Relaxed crystal structures

MnFe14Co (Cmmm), relaxed in r2SCAN:
{"group": "Cmmm", "cell": {"a": 5.767, "b": 8.129, "c": 8.106}, "sites": [["Mn", "2a", 0, 0, 0], ["Fe", "2c", 0.5, 0, 0.5], ["Fe", "2d", 0, 0, 0.5], ["Fe", "4e", 0.25, 0.25, 0], ["Fe", "4f", 0.25, 0.25, 0.5], ["Fe", "8n", 0, 0.2443, 0.2492], ["Fe", "8o", 0.2581, 0, 0.2517], ["Co", "2b", 0.5, 0, 0]]}
